Relaxed structures from a DFT study of these cases:
- bulk polar (Pca21) ZrO2; stress-free
- bulk CsCl-type IrAl; stress-free
- a shorted capacitor of polar (Pca21) ZrO2 (001) between IrAl(110) electrodes; 8 cation planes thick, CsCl-type IrAl strained to fit the film, abrupt single-domain model

They can include metastable forms, forms that only their symmetry keeps from distorting, and reference structures, such as a clean host or a free molecule. Many lattices were held, and may come from another functional. Learned potentials proposed many of the starting structures, and made any amorphous part.

A periodic stack of film and electrode (30 Al, 30 Ir, 96 O and 48 Zr atoms), relaxed in r2SCAN+rVV10 with its third lattice vector free:
204
Lattice="5.2694 0 0 0 15.1772 0 1.9734 -3.0613 31.2928" pbc="T T T"
Zr 5.225 10.163 0.132
Zr 2.593 12.788 0.152
O 3.475 6.049 0.46
O 0.973 1.487 0.574
O 0.865 6.671 0.717
O 3.521 11.083 0.854
O 0.882 11.695 0.9
O 4.173 3.636 0.952
O 1.555 3.997 0.961
O 3.658 1.048 1.07
O 4.11 8.631 1.062
O 1.472 9.076 1.284
O 4.16 13.711 1.325
O 1.493 14.157 1.34
Zr 0.155 2.488 2.337
Zr 2.81 4.977 2.349
Zr 0.213 7.682 2.521
Zr 2.898 -0.097 2.646
Zr 2.864 10.078 2.576
Zr 0.254 12.761 2.65
O 4.587 5.968 3.085
O 1.925 1.591 3.188
O 1.972 6.646 3.173
O 4.664 11.012 3.284
O 2.029 11.743 3.325
O 4.639 0.95 3.393
O 3.833 3.603 3.583
O 1.196 3.946 3.581
O 3.911 8.638 3.729
O 1.277 9.025 3.797
O 3.951 13.697 3.868
O 1.307 14.104 3.887
Zr 5.158 4.947 4.925
Zr 2.52 2.597 4.964
Zr 2.518 7.648 5.045
Zr 5.174 10.018 5.1
Zr 5.168 -0.088 5.165
Zr 2.54 12.727 5.166
O 3.396 5.94 5.672
O 0.738 6.655 5.681
O 3.356 0.895 5.762
O 0.784 1.618 5.767
O 3.387 10.984 5.779
O 0.747 11.729 5.794
O 4.115 3.58 6.202
O 1.474 3.993 6.207
O 4.093 8.617 6.308
O 1.466 9.016 6.331
O 4.089 13.697 6.386
O 1.456 14.092 6.394
Zr 2.857 4.958 7.523
Zr 2.85 -0.084 7.645
Zr 5.49 2.618 7.551
Zr 5.494 7.649 7.587
Zr 2.858 9.998 7.624
Zr 5.487 12.71 7.659
O 4.654 0.887 8.249
O 4.631 5.935 8.233
O 2.006 6.667 8.237
O 1.989 1.637 8.273
O 4.642 10.971 8.29
O 2.018 11.733 8.278
O 3.911 3.584 8.794
O 1.284 3.997 8.804
O 3.93 8.613 8.87
O 1.287 9.024 8.876
O 3.922 13.699 8.89
O 1.289 14.095 8.89
Zr 5.156 -0.098 10.144
Zr 2.517 2.619 10.103
Zr 5.156 4.968 10.094
Zr 2.515 7.662 10.144
Zr 5.147 9.994 10.166
Zr 2.523 12.701 10.155
O 3.342 0.866 10.74
O 0.73 1.645 10.781
O 3.37 5.93 10.771
O 0.734 6.684 10.793
O 3.348 10.949 10.783
O 0.707 11.748 10.763
O 1.431 -1.087 11.39
O 4.089 3.585 11.357
O 1.452 4.001 11.378
O 4.07 8.6 11.438
O 1.444 9.039 11.434
O 4.079 13.688 11.401
Zr 2.827 -0.108 12.619
Zr 5.496 2.64 12.637
Zr 2.865 4.991 12.647
Zr 5.519 7.672 12.702
Zr 2.874 10.003 12.705
Zr 5.477 12.677 12.67
O 4.638 0.873 13.21
O 4.702 10.879 13.214
O 2.062 11.788 13.209
O 2.016 1.662 13.267
O 4.687 5.911 13.28
O 2.052 6.733 13.308
O 1.289 -1.059 13.895
O 3.937 3.587 13.911
O 1.308 4.03 13.943
O 3.899 13.691 13.908
O 3.983 8.589 14.034
O 1.337 9.065 14.015
Zr 5.101 -0.059 15.066
Zr 2.499 2.619 15.138
Zr 5.15 4.998 15.181
Zr 5.138 9.984 15.234
Zr 2.45 12.722 15.165
Zr 2.521 7.693 15.277
O 5.842 11.859 15.467
O 3.289 10.887 15.586
O 3.297 0.859 15.749
O 5.901 1.738 15.652
O 3.341 5.907 15.72
O 5.964 6.78 15.763
O 4.041 -1.444 16.405
O 1.276 -0.917 16.411
O 4.005 3.556 16.451
O 1.397 3.988 16.584
O 1.403 9.108 16.637
O 3.971 8.632 16.718
O 2.198 12.245 17.484
Zr 5.456 12.746 17.499
Zr 2.823 -0.241 17.644
Zr 5.437 2.524 17.578
Zr 2.813 10.312 17.636
Zr 2.941 4.915 17.698
Zr 5.524 7.652 17.776
O 4.882 10.859 17.918
O 1.487 1.179 18.103
O 4.724 5.836 18.096
O 1.992 6.588 18.198
O 4.088 1.182 18.277
Al 5.238 10.981 19.844
Ir 4.649 -1.603 20.078
Al 3.93 1.154 20.089
Al 1.95 6.326 20.072
Al 2.021 -1.589 20.248
Ir 1.318 1.094 20.194
Ir 2.911 3.754 20.207
Al 5.553 3.73 20.283
Ir 4.545 6.245 20.262
Al 3.67 8.672 20.319
Ir 6.293 8.726 20.321
Ir 2.702 11.039 20.358
Al 5.544 -0.222 22.13
Ir 2.936 -0.179 22.242
Al 2.076 2.37 22.213
Al 3.764 12.434 22.223
Ir 4.702 2.334 22.272
Al 3.778 4.902 22.276
Ir 6.413 4.906 22.344
Al 5.502 7.405 22.319
Ir 6.364 12.45 22.324
Ir 2.87 7.388 22.39
Al 1.951 9.905 22.396
Ir 4.614 9.936 22.408
Al 2.023 -1.435 24.309
Ir 4.643 -1.428 24.298
Al 3.793 1.063 24.322
Ir 6.446 1.075 24.293
Ir 2.92 3.6 24.345
Al 5.551 3.611 24.347
Ir 4.632 6.129 24.422
Ir 2.865 11.195 24.405
Al 5.497 11.203 24.438
Al 2.012 6.149 24.453
Ir 6.378 8.646 24.456
Al 3.736 8.662 24.463
Ir 2.915 -0.153 26.42
Al 5.569 -0.164 26.36
Al 2.059 2.33 26.395
Ir 4.691 2.323 26.362
Ir 6.418 4.828 26.443
Ir 6.421 12.54 26.381
Al 3.823 12.563 26.391
Al 3.763 4.81 26.485
Al 5.48 7.311 26.505
Ir 4.615 9.898 26.539
Ir 2.902 7.348 26.577
Al 1.919 9.872 26.564
Ir 2.781 11.512 28.322
Ir 4.706 -1.255 28.41
Ir 6.34 1.194 28.397
Ir 2.878 3.461 28.473
Al 5.431 11.402 28.49
Al 3.826 1.161 28.592
Al 5.536 3.491 28.573
Ir 4.741 5.775 28.585
Al 2.022 5.974 28.6
Ir 6.224 8.263 28.589
Al 2.201 -1.191 28.807
Al 3.242 9.079 28.763
O 2.568 0.461 29.805
O 4.556 8.516 29.755
O 6.151 -1.538 29.998
O 3.132 6.046 30.059
O 2.911 10.41 30.176
O 5.486 11.092 30.218
Zr 7.216 2.024 31.145
Zr 4.651 -0.647 31.236
Zr 7.125 11.926 31.211
Zr 4.41 4.676 31.256
